Relaxed crystal structures

Ag2CdGeS4 (I-42m), relaxed in r2SCAN:
{"group": "I-42m", "cell": {"a": 5.607, "c": 11.71}, "sites": [["Ag", "4d", 0, 0.5, 0.25], ["Cd", "2a", 0, 0, 0], ["Ge", "2b", 0, 0, 0.5], ["S", "8i", 0.2752, 0.2752, 0.1153]]}

Li2CdGeSe4 (I-42m), relaxed in r2SCAN:
{"group": "I-42m", "cell": {"a": 5.809, "c": 11.635}, "sites": [["Li", "4d", 0, 0.5, 0.25], ["Cd", "2a", 0, 0, 0], ["Ge", "2b", 0, 0, 0.5], ["Se", "8i", 0.2731, 0.2731, 0.1256]]}
